Relaxed point defects in AgC4N3 (Ima2)

Each is one defect in a periodic cell, named by the atoms that it adds and removes. Nearby atoms may have rearranged, and its site needn't be the most stable one. Unless it was free, the lattice is the bulk crystal's, which may come from another functional.

One interstitial N atom (Ag8C32N25, charge +1), loosely relaxed in r2SCAN+rVV10:
65
Lattice="7.8732 0 -6.3747 7.8732 0 6.3747 0 -9.4605 -6.3747" pbc="T T T"
C 7.193 -7.959 -10.99
C 5.999 -8.228 -10.324
C 6.02 -8.854 -9.08
N 8.076 -6.373 -8.214
N 9.831 -9.167 -8.085
N 6.005 -9.359 -8.028
C 8.639 -3.188 -7.803
C 4.62 -6.219 -7.717
C 7.044 -6.141 -7.72
C 5.821 -5.87 -7.104
Ag 1.955 -8.09 -6.676
Ag 9.833 -7.941 -6.337
C 9.855 -4.304 -6.049
C 5.815 -5.268 -5.845
N 3.564 -7.766 -5.158
N 0.333 -7.73 -5.15
N 9.856 -4.907 -5.053
N 11.585 -7.755 -5.002
N 8.053 -7.692 -5.039
N 7.802 -1.941 -5.043
N 5.831 -4.822 -4.767
N 13.791 -4.826 -4.829
N 4.976 -1.693 -4.777
C 4.582 -7.996 -4.636
C 7.01 -7.948 -4.58
C 12.637 -7.962 -4.54
C 8.742 -1.539 -4.475
C 11.1 -1.541 -4.41
C 5.787 -8.268 -3.991
C 9.904 -1.14 -3.831
Ag 9.825 -6 -3.256
Ag 13.725 -3.379 -3.26
Ag 5.912 -3.215 -3.312
Ag 1.912 -6.024 -3.201
C 5.794 -8.901 -2.751
C 9.867 -0.351 -2.678
N 9.752 -9.375 -1.988
N 8.148 -6.529 -1.873
N 3.66 -6.386 -1.893
N 15.473 -2.867 -1.863
N 11.471 -6.524 -1.822
N 7.562 -2.961 -1.84
N 12.112 -2.97 -1.776
N 4.249 -2.774 -1.763
N 5.838 -9.415 -1.706
C 4.696 -6.161 -1.404
C 7.122 -6.231 -1.397
C 8.609 -3.271 -1.421
C 11.056 -3.278 -1.38
C 3.197 -3.132 -1.385
C 9.82 -3.661 -0.858
C 1.981 -3.551 -0.854
C 5.917 -5.894 -0.784
Ag 5.55 -1.375 -0.199
Ag 14.275 -1.233 -0.157
C 9.809 -4.334 0.366
C 5.924 -5.293 0.477
N 9.795 -4.856 1.408
N 7.09 -1.872 1.421
N 10.414 -1.589 1.375
N 4.205 -1.944 1.463
C 11.67 -1.556 1.561
C 8.144 -1.472 1.735
C 9.441 -1.135 2.138
C 9.612 -0.434 3.356

One interstitial N atom (Ag8C32N25, charge -1), loosely relaxed in r2SCAN+rVV10:
65
Lattice="7.8732 0 -6.3747 7.8732 0 6.3747 0 -9.4605 -6.3747" pbc="T T T"
C 7.15 -7.938 -10.963
C 5.962 -8.364 -10.384
C 5.979 -9.114 -9.21
N 8.118 -6.568 -8.288
N 7.623 -2.994 -8.172
N 13.558 -9.326 -7.873
C 4.658 -6.346 -7.821
C 7.08 -6.319 -7.814
C 8.649 -3.265 -7.682
C 5.863 -6.01 -7.208
C 9.866 -3.558 -7.073
Ag 9.965 -8.101 -6.573
Ag 1.954 -8.149 -6.48
C 5.861 -5.353 -5.978
C 9.884 -4.122 -5.793
N 11.627 -7.669 -5.099
N 0.275 -7.553 -5.059
N 7.68 -1.779 -5.094
N 8.548 -7.464 -4.985
N 3.279 -7.382 -4.879
N 5.863 -4.808 -4.949
N 6.424 -8.669 -4.788
C 7.496 -8.002 -4.833
N 9.915 -4.541 -4.705
C 12.63 -8.003 -4.603
C 8.723 -1.512 -4.642
C 11.155 -1.543 -4.628
C 4.223 -7.86 -4.35
C 9.94 -1.196 -4.042
C 5.376 -8.392 -3.85
Ag 9.788 -6.265 -3.341
Ag 1.895 -6.011 -3.312
Ag 5.873 -3.503 -3.278
Ag 13.854 -3.443 -3.214
C 9.931 -0.536 -2.816
C 5.489 -8.907 -2.578
N 7.646 -3.045 -2.051
N 11.506 -6.625 -1.934
N 4.215 -3.048 -1.865
N 12.134 -2.978 -1.878
N 8.103 -6.554 -1.775
N 5.997 -0.267 -1.846
N 9.906 -0.004 -1.781
N 3.513 -6.416 -1.715
C 8.664 -3.287 -1.535
C 7.043 -6.265 -1.382
C 3.193 -3.279 -1.352
C 11.087 -3.254 -1.441
C 4.596 -6.181 -1.342
C 9.857 -3.569 -0.87
C 5.838 -5.881 -0.792
Ag 13.826 -1.272 0.033
Ag 6.049 -1.063 0.109
C 5.879 -5.229 0.44
C 9.821 -4.141 0.401
N 7.735 -1.99 1.304
N 4.315 -1.846 1.292
N 5.924 -4.715 1.484
N 9.787 -4.572 1.484
N 12.202 -1.898 1.468
C 8.733 -1.65 1.808
C 11.15 -1.604 1.885
C 9.917 -1.268 2.435
C 9.872 -0.564 3.636
N 9.84 -0.005 4.657

One interstitial N atom (Ag8C32N25, charge -3), loosely relaxed in r2SCAN+rVV10:
65
Lattice="7.8732 0 -6.3747 7.8732 0 6.3747 0 -9.4605 -6.3747" pbc="T T T"
C 7.054 -7.904 -10.973
C 5.879 -8.283 -10.324
C 5.99 -8.947 -9.104
N 8.147 -6.211 -8.497
N 9.846 -8.958 -8.43
N 6.136 -9.459 -8.066
C 7.149 -6.057 -7.912
C 4.755 -6.269 -7.756
N 7.45 -3.086 -7.715
C 8.584 -3.262 -7.483
C 5.968 -5.888 -7.191
C 9.84 -3.582 -6.951
Ag 1.969 -8.144 -6.374
Ag 9.829 -8.915 -6.245
C 5.992 -5.33 -5.903
C 9.84 -4.263 -5.736
N 0.188 -7.595 -5.101
N 3.741 -7.598 -5.092
N 7.534 -1.546 -5.108
N 8.231 -7.776 -4.945
N 11.443 -7.779 -4.949
N 5.995 -4.919 -4.81
N 13.69 -4.905 -4.808
N 9.841 -4.835 -4.718
C 8.61 -1.291 -4.731
C 4.749 -7.903 -4.587
C 7.176 -8.028 -4.503
C 12.499 -8.036 -4.511
C 9.844 -0.942 -4.173
C 5.925 -8.277 -3.938
Ag 1.966 -5.601 -3.44
Ag 5.64 -2.699 -3.327
Ag 9.84 -6.413 -3.22
C 9.845 -0.167 -3.014
C 5.818 -8.945 -2.72
N 7.554 -3.138 -2.34
N 12.128 -3.135 -2.332
N 3.661 -6.197 -2.119
C 8.616 -3.386 -1.924
C 11.065 -3.384 -1.919
N 8.079 -6.611 -1.817
N 11.6 -6.613 -1.818
N 13.549 -0.003 -1.685
C 4.66 -6.041 -1.535
C 7.053 -6.261 -1.38
C 9.84 -3.731 -1.35
N 1.966 -0.248 -1.426
N 4.355 -3.066 -1.331
C 3.222 -3.253 -1.103
C 5.842 -5.874 -0.816
C 9.838 -4.301 -0.076
Ag 6.73 -1.081 -0.039
Ag 12.956 -1.086 -0.032
C 5.819 -5.315 0.473
N 9.841 -1.548 0.897
N 9.836 -4.842 0.956
N 4.283 -1.553 1.276
C 3.205 -1.295 1.646
N 7.566 -1.761 1.74
N 12.114 -1.764 1.745
C 8.835 -1.732 1.87
C 10.845 -1.733 1.872
Ag 6.168 -2.702 3.042
C 9.839 -1.888 2.999
C 9.839 -0.999 4.035

One interstitial N atom (Ag8C32N25, charge -2, atomic moments summing to 0.7 μB), loosely relaxed in r2SCAN+rVV10:
65
Lattice="7.8732 0 -6.3747 7.8732 0 6.3747 0 -9.4605 -6.3747" pbc="T T T"
C 7.049 -7.923 -10.953
C 5.866 -8.293 -10.316
C 5.946 -8.959 -9.094
N 9.842 -8.993 -8.45
N 8.127 -6.249 -8.447
C 7.131 -6.07 -7.866
N 7.489 -3.032 -7.828
C 4.734 -6.25 -7.722
C 8.598 -3.249 -7.524
C 5.947 -5.87 -7.156
C 9.843 -3.575 -6.979
Ag 1.963 -8.081 -6.364
Ag 9.832 -8.78 -6.303
C 5.971 -5.288 -5.88
C 9.842 -4.275 -5.772
N 0.186 -7.615 -5.076
N 3.741 -7.617 -5.073
N 7.536 -1.596 -5.128
N 8.23 -7.781 -4.971
N 11.444 -7.789 -4.968
N 9.842 -4.858 -4.762
N 5.978 -4.848 -4.797
N 13.71 -4.847 -4.797
C 8.609 -1.328 -4.75
C 4.752 -7.922 -4.575
C 7.179 -8.027 -4.518
C 12.496 -8.037 -4.518
C 9.843 -0.964 -4.2
C 5.937 -8.288 -3.94
Ag 1.965 -5.792 -3.415
Ag 5.668 -2.849 -3.395
Ag 9.841 -6.326 -3.19
C 9.842 -0.194 -3.038
C 5.86 -8.961 -2.722
N 7.572 -3.072 -2.253
N 12.109 -3.072 -2.246
N 3.681 -6.239 -2.073
N 8.099 -6.601 -1.791
N 11.581 -6.597 -1.789
C 8.62 -3.342 -1.815
C 11.06 -3.342 -1.812
N 6.049 -0.021 -1.683
N 13.633 -0.033 -1.69
C 4.677 -6.062 -1.492
N 1.97 -0.114 -1.525
N 4.325 -3.017 -1.442
C 7.074 -6.25 -1.349
C 9.839 -3.694 -1.232
C 3.217 -3.241 -1.144
C 5.862 -5.865 -0.783
C 9.837 -4.328 0.01
Ag 13.089 -1.153 -0.038
Ag 6.591 -1.148 -0.035
C 5.841 -5.285 0.494
N 9.84 -1.43 0.901
N 9.837 -4.87 1.043
N 4.28 -1.603 1.261
C 3.204 -1.332 1.631
N 7.547 -1.828 1.691
N 12.133 -1.829 1.689
C 8.793 -1.739 1.818
C 10.887 -1.74 1.817
C 9.841 -1.782 2.919
Ag 6.141 -2.862 2.979
C 9.842 -0.873 3.952

Ag in place of one C atom (Ag9C31N24, charge +1), loosely relaxed in r2SCAN+rVV10:
64
Lattice="7.8732 0 -6.3747 7.8732 0 6.3747 0 -9.4605 -6.3747" pbc="T T T"
N 8.13 -7.422 -11.158
C 7.094 -7.819 -10.785
C 5.884 -8.285 -10.297
C 5.852 -8.954 -9.072
Ag 9.72 -6.499 -8.789
N 7.786 -6.251 -8.222
N 9.808 -9.329 -8.129
C 8.617 -3.127 -7.783
C 4.418 -6.185 -7.666
C 6.781 -6.007 -7.687
C 5.577 -5.74 -7.045
Ag 2.421 -8.378 -6.622
Ag 9.801 -8.229 -6.338
C 9.838 -4.233 -6.032
C 5.618 -5.132 -5.787
N 8.071 -7.712 -5.099
N 11.555 -7.733 -5.111
N 3.574 -7.803 -4.979
N 9.843 -4.842 -5.04
N 7.518 -1.844 -4.918
N 5.768 -4.661 -4.734
C 7.052 -7.977 -4.594
C 12.566 -7.997 -4.592
C 11.002 -1.544 -4.553
C 4.63 -8.03 -4.525
C 8.568 -1.547 -4.498
C 5.861 -8.297 -3.945
C 9.797 -1.194 -3.944
Ag 9.817 -6.089 -3.374
Ag 13.923 -3.335 -3.386
Ag 5.99 -3.307 -3.098
C 9.81 -0.464 -2.759
C 5.909 -8.902 -2.686
N 3.833 -6.311 -2.092
N 12.28 -2.67 -1.967
N 8.243 -6.657 -1.897
N 11.371 -6.644 -1.854
N 15.451 -2.828 -1.85
N 7.769 -3.14 -1.788
N 4.237 -2.822 -1.813
N 5.841 -0.033 -1.665
N 5.947 -9.376 -1.623
C 4.842 -6.121 -1.543
C 11.274 -3.028 -1.502
C 7.239 -6.297 -1.418
C 8.839 -3.343 -1.383
C 3.185 -3.121 -1.399
C 6.03 -5.888 -0.861
C 10.147 -3.643 -0.822
C 1.963 -3.489 -0.838
Ag 5.821 -1.406 -0.055
Ag 13.83 -1.28 -0.023
N 10.399 -4.409 0.154
C 5.975 -5.256 0.381
Ag 9.271 -5.852 0.985
N 7.556 -1.963 1.202
N 12.105 -1.785 1.304
N 5.911 -4.753 1.431
N 4.157 -1.839 1.355
C 8.593 -1.653 1.647
C 11.039 -1.559 1.72
C 9.782 -1.271 2.26
C 9.718 -0.603 3.482
N 9.678 -0.082 4.522

Ag in place of one C atom (Ag9C31N24, charge +3), loosely relaxed in r2SCAN+rVV10:
64
Lattice="7.8732 0 -6.3747 7.8732 0 6.3747 0 -9.4605 -6.3747" pbc="T T T"
C 7.261 -7.928 -10.913
C 6.006 -8.255 -10.39
C 5.942 -9.007 -9.208
Ag 9.867 -6.239 -8.796
N 7.889 -6.591 -8.152
N 9.775 -9.337 -8.125
C 6.867 -6.233 -7.711
C 5.64 -5.835 -7.189
Ag 2.046 -8.134 -6.406
C 9.862 -4.393 -6.35
Ag 9.921 -8.185 -6.349
C 5.6 -5.227 -5.927
N 9.733 -4.641 -5.209
N 11.67 -7.575 -5.129
N 3.826 -7.794 -5.029
N 0.457 -7.646 -4.925
N 5.597 -4.748 -4.864
N 8.293 -7.507 -4.826
N 7.545 -2.069 -4.801
C 12.693 -7.876 -4.647
C 4.837 -8.048 -4.504
C 11.039 -1.537 -4.525
C 7.263 -7.876 -4.4
C 8.6 -1.691 -4.443
C 6.058 -8.332 -3.867
C 9.808 -1.239 -3.929
Ag 9.687 -6.001 -3.576
Ag 6.047 -3.214 -3.387
Ag 13.672 -3.398 -3.196
C 6.064 -9.058 -2.673
C 9.794 -0.48 -2.746
Ag 0.557 -3.632 -2.64
N 11.39 -6.394 -2.143
N 4.287 -2.944 -2.12
N 3.974 -6.653 -1.959
N 11.858 -3.095 -1.88
N 5.891 -0.185 -1.859
N 10.071 -9.395 -1.744
N 8.388 -6.465 -1.726
C 3.323 -3.498 -1.729
N 7.54 -2.975 -1.703
C 12.347 -6.13 -1.53
N 14.765 -3.15 -1.512
C 4.95 -6.269 -1.445
C 7.348 -6.154 -1.289
C 2.149 -4.088 -1.318
C 8.542 -3.253 -1.172
C 10.927 -3.323 -1.211
C 6.089 -5.839 -0.776
C 9.743 -3.542 -0.505
Ag 13.959 -1.791 -0.271
Ag 5.879 -1.236 -0.002
C 5.921 -5.095 0.395
C 9.641 -3.965 0.817
N 12.283 -1.557 1.118
N 7.757 -1.414 1.254
N 5.718 -4.475 1.359
N 4.219 -1.749 1.387
C 11.265 -1.258 1.612
C 8.825 -1.181 1.672
N 9.43 -4.281 1.927
C 10.073 -0.928 2.261
C 10.101 -0.377 3.553
N 6.058 -0.107 4.756

Ag in place of one C atom (Ag9C31N24, charge -1, atomic moments summing to 1.5 μB), loosely relaxed in r2SCAN+rVV10:
64
Lattice="7.8732 0 -6.3747 7.8732 0 6.3747 0 -9.4605 -6.3747" pbc="T T T"
C 7.17 -7.921 -11.054
C 5.985 -8.831 -9.165
N 9.915 -9.454 -8.08
N 6.002 -9.27 -8.085
N 8.213 -6.626 -8.117
C 4.719 -6.351 -7.75
C 7.153 -6.356 -7.697
C 5.925 -6.007 -7.139
Ag 2.067 -8.17 -6.405
Ag 9.816 -8.087 -6.442
C 10.214 -4.39 -6.133
C 5.918 -5.325 -5.922
N 0.319 -7.642 -5.168
N 3.762 -7.822 -5.066
N 11.573 -7.719 -5.124
N 10.065 -4.894 -5.083
N 8.143 -7.804 -4.987
N 2.024 -4.842 -4.896
N 5.934 -4.782 -4.89
N 7.474 -1.773 -4.762
C 12.616 -7.962 -4.66
C 11.029 -1.526 -4.607
C 4.742 -8.062 -4.479
C 8.578 -1.526 -4.461
C 7.136 -8.051 -4.448
C 13.839 -8.243 -4.054
C 9.836 -1.189 -3.969
C 5.932 -8.317 -3.799
Ag 5.982 -3.306 -3.37
Ag 9.937 -6.045 -3.338
Ag 13.951 -3.482 -3.308
Ag 1.977 -5.376 -2.814
C 9.893 -0.524 -2.742
C 5.918 -8.739 -2.463
N 11.817 -3.395 -2.352
N 11.567 -6.64 -1.857
N 3.753 -6.514 -1.937
N 8.259 -6.416 -1.945
N 4.486 -2.629 -1.868
N 9.761 -9.358 -1.767
Ag 0.552 -3.222 -1.751
N 7.566 -2.871 -1.738
N 14.474 -2.396 -1.679
C 10.929 -3.517 -1.607
C 4.784 -6.201 -1.483
C 7.22 -6.147 -1.486
C 3.532 -3.185 -1.433
N 5.896 -9.02 -1.329
C 8.583 -3.24 -1.297
C 2.399 -3.801 -1
C 5.996 -5.833 -0.9
C 9.808 -3.659 -0.789
Ag 5.816 -1.366 -0.22
Ag 13.578 -1.554 -0.037
C 5.978 -5.204 0.336
C 9.875 -4.304 0.445
N 4.2 -1.781 1.311
N 7.493 -1.776 1.259
N 11.976 -1.692 1.33
N 5.961 -4.708 1.389
C 8.515 -1.491 1.747
C 10.93 -1.456 1.788
C 9.711 -1.157 2.38
C 9.713 -0.468 3.594

Ag in place of one N atom (Ag9C32N23, charge +2), loosely relaxed in r2SCAN+rVV10:
64
Lattice="7.8732 0 -6.3747 7.8732 0 6.3747 0 -9.4605 -6.3747" pbc="T T T"
C 7.231 -8.01 -10.87
C 6.029 -8.364 -10.252
C 6.045 -9.003 -9.018
N 8.194 -6.625 -8.186
C 7.167 -6.251 -7.756
C 4.741 -6.185 -7.813
C 8.742 -3.204 -7.775
Ag 8.375 -9.339 -7.415
C 5.955 -5.87 -7.194
Ag 1.917 -8.127 -6.538
C 5.939 -5.225 -5.951
C 9.874 -4.296 -5.961
Ag 9.817 -7.323 -5.854
N 7.866 -8.174 -5.585
N 11.709 -7.8 -5.056
N 7.615 -1.752 -5.104
N 0.36 -7.7 -5.01
N 3.54 -7.562 -5.048
N 9.811 -4.953 -4.994
C 6.922 -8.237 -4.884
N 5.901 -4.711 -4.907
C 4.566 -7.91 -4.613
C 12.7 -8.063 -4.508
C 8.547 -1.445 -4.479
C 10.966 -1.345 -4.32
C 5.795 -8.349 -4.102
C 9.7 -1.093 -3.72
Ag 2.009 -6.018 -3.236
Ag 5.863 -3.509 -3.18
Ag 13.894 -3.493 -3.196
Ag 9.797 -6.006 -3.141
C 5.862 -9.012 -2.866
C 9.548 -0.568 -2.493
N 9.872 -9.375 -1.852
N 8.062 -6.558 -1.917
N 11.586 -6.46 -1.918
N 7.679 -2.973 -1.936
N 15.591 -2.953 -1.899
N 12.182 -3.019 -1.835
N 3.545 -6.597 -1.714
N 4.404 -2.878 -1.57
N 6.129 -0.051 -1.586
C 8.697 -3.295 -1.453
C 7.043 -6.278 -1.417
C 11.132 -3.298 -1.404
C 4.607 -6.306 -1.313
C 3.316 -3.172 -1.241
C 5.845 -5.944 -0.783
C 9.899 -3.631 -0.834
C 2.064 -3.534 -0.751
Ag 13.738 -1.356 -0.139
Ag 5.784 -1.727 0.018
C 5.879 -5.21 0.405
C 9.867 -4.25 0.421
N 7.717 -1.849 1.16
N 5.898 -4.599 1.398
N 12.215 -1.867 1.385
N 9.827 -4.74 1.476
N 4.1 -1.569 1.52
C 8.726 -1.588 1.691
C 11.156 -1.583 1.792
C 9.915 -1.237 2.328
C 9.879 -0.504 3.518
N 5.912 -0.093 4.536

Ag in place of one N atom (Ag9C32N23, charge +1, atomic moments summing to 0.6 μB), loosely relaxed in r2SCAN+rVV10:
64
Lattice="7.8732 0 -6.3747 7.8732 0 6.3747 0 -9.4605 -6.3747" pbc="T T T"
C 7.327 -8.007 -10.798
C 6.118 -8.366 -10.207
C 6.06 -9.065 -9.004
N 8.159 -6.51 -8.203
C 4.686 -6.152 -7.795
C 7.118 -6.182 -7.774
C 8.63 -3.197 -7.733
Ag 8.71 -9.147 -7.524
C 5.904 -5.84 -7.19
C 9.838 -3.539 -7.12
Ag 1.952 -8.164 -6.496
C 5.904 -5.19 -5.952
C 9.8 -4.281 -5.947
Ag 9.887 -7.335 -5.754
N 7.952 -8.223 -5.687
N 3.622 -7.6 -5.076
N 7.563 -1.77 -5.062
C 7.009 -8.293 -4.988
N 11.8 -7.694 -4.953
N 9.756 -4.928 -4.972
N 0.442 -7.663 -4.945
N 5.898 -4.666 -4.912
C 4.658 -7.958 -4.674
C 8.582 -1.516 -4.556
C 11.014 -1.503 -4.476
C 12.799 -8.008 -4.449
C 5.893 -8.401 -4.187
C 9.776 -1.165 -3.864
Ag 2.015 -6.065 -3.248
Ag 5.872 -3.479 -3.188
Ag 13.793 -3.428 -3.222
Ag 9.751 -5.928 -3.112
C 5.969 -9.026 -2.934
C 9.699 -0.525 -2.675
N 8.049 -6.57 -1.892
N 11.518 -6.413 -1.879
N 9.863 -9.38 -1.816
N 7.569 -3.036 -1.803
N 12.115 -2.916 -1.833
N 15.466 -2.926 -1.821
N 3.541 -6.62 -1.71
N 4.252 -2.947 -1.743
N 5.962 -0.162 -1.608
C 7.029 -6.294 -1.391
C 8.63 -3.273 -1.37
C 11.073 -3.201 -1.386
C 4.599 -6.328 -1.299
C 3.199 -3.216 -1.312
C 5.832 -5.972 -0.756
C 9.864 -3.566 -0.79
Ag 13.774 -1.294 -0.168
Ag 5.899 -1.623 -0.003
C 9.884 -4.229 0.441
C 5.861 -5.277 0.457
N 12.145 -1.746 1.289
N 7.621 -1.979 1.392
N 4.174 -1.779 1.437
N 9.887 -4.758 1.478
N 5.872 -4.721 1.481
C 8.662 -1.65 1.812
C 11.097 -1.52 1.755
C 9.873 -1.233 2.361
C 9.866 -0.508 3.554
N 6.001 -0.063 4.492

C in place of one Ag atom (Ag7C33N24, charge +1), loosely relaxed in r2SCAN+rVV10:
64
Lattice="7.8732 0 -6.3747 7.8732 0 6.3747 0 -9.4605 -6.3747" pbc="T T T"
C 7.516 -7.992 -11.059
C 6.31 -8.28 -10.526
C 6.228 -8.93 -9.261
N 6.104 -9.454 -8.231
N 8.129 -6.387 -8.154
N 9.836 -9.413 -7.959
C 4.673 -6.245 -7.847
C 7.078 -6.147 -7.699
C 8.625 -3.107 -7.699
C 5.827 -5.894 -7.14
Ag 9.843 -8.071 -6.132
C 9.847 -4.382 -6.061
C 5.75 -5.247 -5.905
C 1.967 -7.611 -5.392
N 7.814 -7.877 -5.224
N 11.866 -7.881 -5.216
N 9.842 -5.101 -5.142
N 7.618 -1.725 -5.007
N 0.82 -7.876 -4.908
N 3.115 -7.875 -4.908
N 5.72 -4.732 -4.859
C 6.744 -8.022 -4.796
C 12.938 -8.028 -4.789
C 4.291 -7.99 -4.684
C 8.635 -1.513 -4.467
C 11.056 -1.516 -4.45
C 5.5 -8.278 -4.155
C 9.841 -1.224 -3.82
Ag 9.834 -6.218 -3.332
Ag 5.858 -3.394 -3.218
Ag 13.84 -3.385 -3.24
C 5.586 -8.939 -2.897
Ag 1.951 -5.54 -2.92
C 9.837 -0.535 -2.596
N 8.071 -6.573 -2.082
N 11.592 -6.557 -2.068
N 7.604 -3.015 -1.855
N 12.106 -3.013 -1.851
N 3.655 -6.401 -1.784
N 4.281 -2.8 -1.675
N 15.439 -2.809 -1.721
C 7.116 -6.256 -1.49
C 8.635 -3.284 -1.374
C 11.074 -3.282 -1.371
C 4.71 -6.159 -1.337
C 3.213 -3.101 -1.303
C 5.963 -5.9 -0.785
C 9.854 -3.595 -0.765
C 1.98 -3.529 -0.8
Ag 5.873 -1.416 -0.192
Ag 13.815 -1.406 -0.191
C 6.043 -5.248 0.448
C 9.851 -4.204 0.49
N 12.125 -1.75 1.305
N 7.577 -1.74 1.294
N 4.211 -1.729 1.406
N 6.078 -4.727 1.491
N 9.845 -4.703 1.545
C 8.629 -1.465 1.731
C 11.071 -1.471 1.734
C 9.85 -1.119 2.314
C 9.855 -0.512 3.59
N 5.713 -0.021 4.498
N 9.866 -0.05 4.663

C in place of one Ag atom (Ag7C33N24, charge -1), loosely relaxed in r2SCAN+rVV10:
64
Lattice="7.8732 0 -6.3747 7.8732 0 6.3747 0 -9.4605 -6.3747" pbc="T T T"
C 7.495 -7.769 -11.077
C 6.282 -8.168 -10.497
C 6.217 -8.905 -9.301
N 8.173 -6.433 -8.1
C 4.678 -6.339 -7.794
C 7.101 -6.199 -7.698
C 8.637 -3.181 -7.688
C 5.849 -5.913 -7.161
C 9.849 -3.535 -7.095
Ag 9.847 -8.112 -6.095
C 5.793 -5.175 -5.979
C 9.846 -4.29 -5.919
C 1.983 -8.233 -5.258
N 7.899 -7.698 -5.082
N 11.815 -7.735 -5.103
N 5.797 -4.553 -4.994
N 7.626 -1.638 -5.028
N 9.848 -4.915 -4.934
N 0.83 -7.785 -4.763
N 3.128 -7.77 -4.788
C 4.342 -7.701 -4.764
C 6.806 -7.874 -4.7
C 12.898 -7.905 -4.694
C 8.617 -1.469 -4.429
C 11.01 -1.471 -4.419
C 5.535 -8.154 -4.166
C 9.811 -1.295 -3.723
Ag 9.845 -6.314 -3.303
Ag 5.84 -3.403 -3.229
Ag 13.849 -3.381 -3.231
C 5.58 -8.919 -2.988
Ag 1.984 -5.792 -3.022
C 9.812 -0.629 -2.493
N 11.573 -6.678 -1.956
N 8.128 -6.688 -1.944
N 7.608 -3.132 -1.903
N 12.064 -3.138 -1.924
N 6.107 -0.029 -1.92
N 4.228 -2.918 -1.777
N 15.477 -2.906 -1.785
N 2.019 -0.303 -1.83
N 3.654 -6.447 -1.716
N 9.82 -0.078 -1.462
C 7.147 -6.353 -1.409
C 8.626 -3.389 -1.394
C 11.05 -3.392 -1.407
C 4.725 -6.215 -1.311
C 3.192 -3.186 -1.308
C 5.977 -5.932 -0.773
C 9.841 -3.674 -0.769
Ag 13.938 -1.106 -0.171
Ag 5.71 -1.069 -0.106
C 6.036 -5.196 0.411
C 9.847 -4.22 0.515
N 12.132 -1.708 1.111
N 7.53 -1.696 1.158
N 6.043 -4.581 1.401
N 4.137 -1.644 1.374
C 11.066 -1.454 1.519
C 8.606 -1.447 1.546
N 9.85 -4.65 1.597
C 9.843 -1.135 2.107
C 9.865 -0.649 3.431
N 5.676 -0.056 4.388

C in place of one Ag atom (Ag7C33N24, charge -2, atomic moments summing to 0.6 μB), loosely relaxed in r2SCAN+rVV10:
64
Lattice="7.8732 0 -6.3747 7.8732 0 6.3747 0 -9.4605 -6.3747" pbc="T T T"
N 8.689 -7.895 -11.032
C 6.3 -8.149 -10.52
C 6.272 -8.877 -9.325
N 8.191 -6.412 -8.06
C 4.672 -6.379 -7.777
C 7.1 -6.2 -7.695
C 8.641 -3.183 -7.699
C 5.844 -5.93 -7.164
C 9.848 -3.524 -7.091
Ag 9.849 -8.118 -6.11
C 5.787 -5.209 -5.97
C 9.847 -4.266 -5.907
C 1.984 -8.247 -5.154
N 7.92 -7.715 -5.026
N 11.792 -7.748 -5.04
N 5.851 -4.55 -5.011
N 7.636 -1.624 -5.039
C 15.34 -7.674 -4.873
C 4.365 -7.623 -4.88
N 9.847 -4.879 -4.914
N 3.146 -7.878 -4.675
C 6.818 -7.89 -4.656
C 12.888 -7.915 -4.651
C 8.626 -1.46 -4.435
C 11.016 -1.454 -4.438
C 5.529 -8.139 -4.169
C 9.821 -1.316 -3.724
Ag 9.84 -6.404 -3.35
Ag 5.838 -3.418 -3.233
Ag 13.854 -3.407 -3.224
Ag 1.974 -5.913 -3.095
C 5.549 -8.888 -2.987
C 9.826 -0.658 -2.49
N 11.568 -6.703 -1.951
N 8.119 -6.7 -1.939
N 7.609 -3.153 -1.908
N 12.063 -3.155 -1.929
N 6.23 -0.004 -1.935
N 4.204 -2.917 -1.824
N 15.493 -2.906 -1.82
N 3.623 -6.428 -1.679
N 9.834 -0.124 -1.451
C 7.139 -6.378 -1.394
C 8.628 -3.409 -1.401
C 11.049 -3.411 -1.412
C 4.711 -6.211 -1.309
C 3.183 -3.188 -1.326
C 5.966 -5.933 -0.78
C 9.841 -3.692 -0.774
Ag 5.687 -0.881 -0.078
Ag 13.974 -0.915 -0.117
C 6.023 -5.209 0.412
C 9.845 -4.233 0.511
N 12.142 -1.716 1.119
N 7.527 -1.702 1.153
N 4.137 -1.615 1.34
N 5.982 -4.562 1.38
C 8.605 -1.462 1.538
C 11.071 -1.469 1.52
N 9.847 -4.651 1.599
C 9.843 -1.155 2.101
C 9.857 -0.63 3.408
N 5.582 -0.024 4.4
N 9.873 -0.241 4.507

C in place of one N atom (Ag8C33N23, charge +1), loosely relaxed in r2SCAN+rVV10:
64
Lattice="7.8732 0 -6.3747 7.8732 0 6.3747 0 -9.4605 -6.3747" pbc="T T T"
C 8.239 -7.514 -11.113
C 7.046 -7.771 -10.797
C 5.805 -9.048 -9.214
N 8.265 -6.724 -8.06
C 4.8 -6.245 -7.812
C 8.608 -3.348 -7.8
C 7.224 -6.322 -7.688
C 6.002 -5.899 -7.182
C 9.823 -3.588 -7.152
Ag 9.776 -8.125 -6.501
Ag 1.889 -8.074 -5.998
C 5.969 -5.12 -6.018
C 9.83 -4.198 -5.894
N 3.994 -7.835 -5.343
N 11.498 -7.555 -5.136
N 5.93 -4.484 -5.043
N 7.612 -1.723 -5.042
N 8.35 -7.62 -4.867
N 9.848 -4.687 -4.835
C 4.934 -8.078 -4.697
C 12.496 -7.872 -4.619
C 8.667 -1.489 -4.599
C 11.116 -1.54 -4.616
C 7.313 -7.965 -4.446
C 13.709 -8.226 -3.995
C 9.903 -1.192 -4.016
C 6.074 -8.346 -3.941
Ag 1.742 -6.515 -3.532
Ag 13.739 -3.493 -3.339
Ag 9.873 -6.016 -3.151
Ag 5.902 -3.391 -3.218
C 9.932 -0.556 -2.773
C 5.976 -9.034 -2.727
N 3.538 -6.42 -2.23
N 11.653 -6.521 -1.934
N 8.077 -6.429 -1.873
N 15.455 -3.152 -1.948
N 5.872 -0.195 -1.85
N 4.196 -2.971 -1.849
N 7.63 -2.974 -1.827
N 12.114 -3.026 -1.821
C 4.547 -6.161 -1.698
N 9.958 -0.045 -1.725
C 6.989 -6.188 -1.522
N 9.773 -9.288 -1.44
C 3.163 -3.254 -1.379
C 8.655 -3.252 -1.338
C 11.083 -3.283 -1.334
C 5.728 -5.854 -1.013
C 9.863 -3.581 -0.715
Ag 6.029 -1.39 -0.076
Ag 13.703 -1.295 0.068
C 5.682 -5.192 0.22
C 9.848 -4.162 0.555
N 5.708 -4.658 1.257
N 4.287 -1.814 1.31
N 7.657 -1.688 1.422
N 12.021 -1.583 1.505
N 9.83 -4.598 1.64
C 8.622 -1.389 2.01
C 11.015 -1.34 2.048
C 9.802 -1.056 2.681
C 9.778 -0.394 3.915
N 5.888 -0.139 4.662
